Relaxed structures: R-3m PtTe(0001) on Fd-3m LiGa(111)

9 cells of PtTe(0001) on 7 of LiGa(111), with [11-20] along [2-31]; the film is strained by −3.3% and −3.3% in the plane and +4.8% along its normal. The learned potential PET-MAD placed the film on the substrate, for up to three pairs of terminations. DFT then relaxed up to 6 Å on each side of the interface, with the rest of the substrate held and the rest of the film rigid, and the same atoms of each slab alone.

The interface (56 Ga, 56 Li, 36 Pt and 36 Te atoms), relaxed in r2SCAN+rVV10:
184
Lattice="-2.1705 11.2783 0 -8.682 -7.5188 0 0 0 40.32" pbc="T T F"
Li -6.514 -3.759 6.693
Li -8.685 0.001 6.693
Li -4.344 0.001 6.693
Li -0.003 0.001 6.693
Li -6.514 3.76 6.693
Li -2.173 3.76 6.693
Li -4.344 7.52 6.693
Ga -8.683 -2.509 7.736
Ga -4.342 -2.509 7.736
Ga -6.513 1.25 7.736
Ga -2.172 1.25 7.736
Ga -8.683 5.01 7.736
Ga -4.342 5.01 7.736
Ga -2.172 8.769 7.736
Ga -8.682 -5.015 8.449
Ga -6.511 -1.256 8.449
Ga -2.17 -1.256 8.449
Ga -8.682 2.504 8.449
Ga -4.341 2.504 8.449
Ga -6.511 6.263 8.449
Ga -2.17 6.263 8.449
Li -6.514 -3.761 9.427
Li -8.685 -0.002 9.427
Li -4.344 -0.002 9.427
Li -0.003 -0.002 9.427
Li -6.514 3.758 9.427
Li -2.173 3.758 9.427
Li -4.344 7.517 9.427
Li -8.687 -2.509 10.38
Li -4.346 -2.509 10.38
Li -6.516 1.25 10.38
Li -2.175 1.251 10.38
Li -8.687 5.01 10.38
Li -4.346 5.01 10.38
Li -2.175 8.769 10.38
Ga -8.683 -5.015 11.258
Ga -6.512 -1.256 11.258
Ga -2.171 -1.256 11.258
Ga -8.683 2.504 11.258
Ga -4.342 2.504 11.258
Ga -6.512 6.263 11.258
Ga -2.171 6.263 11.258
Ga -6.511 -3.759 12.145
Ga -8.682 0 12.145
Ga -4.341 0 12.145
Ga 0 0 12.145
Ga -6.511 3.759 12.145
Ga -2.17 3.759 12.145
Ga -4.341 7.519 12.145
Li -8.682 -2.506 13.031
Li -4.341 -2.506 13.031
Li -6.511 1.253 13.031
Li -2.171 1.253 13.031
Li -8.682 5.013 13.031
Li -4.341 5.013 13.031
Li -2.17 8.772 13.031
Li -8.682 -5.013 13.917
Li -6.511 -1.253 13.917
Li -2.17 -1.253 13.917
Li -8.682 2.506 13.917
Li -4.341 2.506 13.917
Li -6.511 6.266 13.917
Li -2.171 6.266 13.917
Ga -6.511 -3.759 14.803
Ga -8.682 0 14.803
Ga -4.341 0 14.803
Ga 0 0 14.803
Ga -6.511 3.759 14.803
Ga -2.17 3.759 14.803
Ga -4.341 7.519 14.803
Ga -8.67 -2.501 15.703
Ga -4.356 -2.5 15.747
Ga -6.49 1.259 15.714
Ga -2.163 1.258 15.674
Ga -8.687 5.026 15.726
Ga -4.318 5.011 15.745
Ga -2.152 8.775 15.76
Li -6.551 -1.224 16.548
Li -2.177 -1.233 16.508
Li -8.622 2.506 16.513
Li -4.309 2.497 16.544
Li -6.486 6.243 16.5
Li -8.724 -4.985 16.552
Li -2.138 6.233 16.577
Li -6.507 -3.779 17.456
Li -10.819 3.74 17.468
Li -4.358 -0.033 17.611
Li -6.49 3.79 17.644
Li -4.342 7.53 17.562
Li -8.707 0.022 17.69
Li -2.181 3.764 17.793
Ga -2.141 1.204 18.345
Ga -8.684 -2.532 18.439
Ga -4.364 -2.529 18.539
Ga -6.498 1.258 18.515
Ga -8.705 5.054 18.484
Ga -4.324 5.029 18.584
Ga -2.194 8.777 18.582
Ga -8.714 -4.979 19.207
Ga -6.627 -1.217 19.202
Ga -2.202 -1.22 19.169
Ga -4.3 2.468 19.18
Ga -8.628 2.583 19.163
Ga -6.52 6.239 19.165
Ga -2.118 6.224 19.276
Li -6.499 -3.72 20.081
Li -10.81 3.782 20.122
Li -4.387 7.559 20.364
Li -4.476 -0.329 20.517
Li -6.225 3.762 20.577
Li -9.025 0.427 20.678
Li -2.116 2.114 20.887
Te -7.309 -0.928 22.294
Te -4.505 1.756 22.318
Te -8.225 2.916 22.291
Te -1.584 4.326 22.326
Te -5.223 5.549 22.434
Te -6.652 -4.629 22.517
Te -3.723 -2.16 22.456
Te -2.438 7.905 22.475
Te -0.903 0.346 22.563
Pt -8.837 0.788 23.647
Pt -5.196 -0.404 23.689
Pt -2.33 2.172 23.698
Pt -6.004 3.376 23.662
Pt -8.122 -2.924 23.755
Pt -9.565 4.561 23.809
Pt -3.063 5.824 23.842
Pt -6.678 7.099 23.877
Pt -3.805 9.567 23.9
Pt -6.683 1.262 25.214
Pt -8.854 -5.008 25.291
Pt -5.957 -2.462 25.309
Pt -9.55 -1.224 25.296
Pt -3.08 0.056 25.295
Pt -10.255 2.448 25.321
Pt -3.841 3.735 25.288
Pt -7.386 4.975 25.332
Pt -4.505 7.486 25.42
Te -6.667 -4.571 26.621
Te -3.78 -2.043 26.646
Te -7.399 -0.784 26.627
Te -0.86 0.394 26.615
Te -4.559 1.665 26.644
Te -1.649 4.18 26.584
Te -8.092 2.89 26.651
Te -5.239 5.389 26.714
Te -2.318 7.91 26.706
Te -8.122 -2.912 29.49
Te -5.228 -0.406 29.49
Te -8.845 0.847 29.49
Te -2.334 2.1 29.49
Te -5.951 3.354 29.49
Te -9.569 4.607 29.49
Te -3.057 5.86 29.49
Te -6.675 7.113 29.49
Te -3.781 9.619 29.49
Pt -8.845 -5.001 30.843
Pt -5.951 -2.495 30.843
Pt -9.569 -1.242 30.843
Pt -3.057 0.011 30.843
Pt -6.675 1.264 30.843
Pt -10.292 2.517 30.843
Pt -3.781 3.77 30.843
Pt -7.398 5.024 30.843
Pt -4.504 7.53 30.843
Pt -6.674 -4.584 32.378
Pt -3.78 -2.078 32.378
Pt -7.398 -0.825 32.378
Pt -0.886 0.428 32.378
Pt -4.504 1.682 32.378
Pt -8.121 2.935 32.378
Pt -1.61 4.188 32.378
Pt -5.228 5.441 32.378
Pt -2.333 7.947 32.378
Te -8.121 -2.914 33.727
Te -5.228 -0.407 33.727
Te -8.845 0.846 33.727
Te -2.333 2.099 33.727
Te -5.951 3.352 33.727
Te -9.569 4.605 33.727
Te -3.057 5.858 33.727
Te -6.674 7.112 33.727
Te -3.78 9.618 33.727

The strained slab of R-3m PtTe(0001) alone (36 Pt and 36 Te atoms), relaxed in r2SCAN+rVV10:
72
Lattice="-2.1705 11.2783 0 -8.682 -7.5188 0 0 0 25.6" pbc="T T F"
Te -6.669 -4.583 7.173
Te -3.775 -2.077 7.173
Te -7.393 -0.824 7.173
Te -0.881 0.429 7.173
Te -4.499 1.682 7.173
Te -8.116 2.936 7.173
Te -1.605 4.189 7.173
Te -5.222 5.442 7.173
Te -2.328 7.948 7.173
Pt -8.117 -2.915 8.505
Pt -5.223 -0.408 8.505
Pt -8.84 0.845 8.505
Pt -2.329 2.098 8.505
Pt -5.946 3.351 8.505
Pt -9.564 4.604 8.505
Pt -3.053 5.857 8.505
Pt -6.67 7.111 8.505
Pt -3.776 9.617 8.505
Pt -8.84 -5.001 10.049
Pt -5.946 -2.495 10.049
Pt -9.563 -1.241 10.049
Pt -3.052 0.012 10.049
Pt -6.669 1.265 10.049
Pt -10.287 2.518 10.049
Pt -3.775 3.771 10.049
Pt -7.393 5.024 10.049
Pt -4.499 7.531 10.049
Te -6.668 -4.579 11.386
Te -3.774 -2.073 11.386
Te -7.391 -0.82 11.386
Te -0.88 0.433 11.386
Te -4.497 1.686 11.386
Te -8.115 2.94 11.386
Te -1.603 4.193 11.386
Te -5.221 5.446 11.386
Te -2.327 7.952 11.386
Te -8.12 -2.923 14.19
Te -5.226 -0.417 14.19
Te -8.844 0.836 14.19
Te -2.332 2.089 14.19
Te -5.95 3.343 14.19
Te -9.567 4.596 14.19
Te -3.056 5.849 14.19
Te -6.673 7.102 14.19
Te -3.779 9.608 14.19
Pt -8.844 -5.013 15.543
Pt -5.95 -2.506 15.543
Pt -9.567 -1.253 15.543
Pt -3.056 0 15.543
Pt -6.673 1.253 15.543
Pt -10.291 2.506 15.543
Pt -3.779 3.759 15.543
Pt -7.397 5.013 15.543
Pt -4.503 7.519 15.543
Pt -6.673 -4.595 17.077
Pt -3.779 -2.089 17.077
Pt -7.397 -0.836 17.077
Pt -0.885 0.417 17.077
Pt -4.503 1.671 17.077
Pt -8.12 2.924 17.077
Pt -1.609 4.177 17.077
Pt -5.226 5.43 17.077
Pt -2.332 7.936 17.077
Te -8.12 -2.925 18.427
Te -5.226 -0.418 18.427
Te -8.844 0.835 18.427
Te -2.332 2.088 18.427
Te -5.95 3.341 18.427
Te -9.567 4.594 18.427
Te -3.056 5.847 18.427
Te -6.673 7.101 18.427
Te -3.779 9.607 18.427
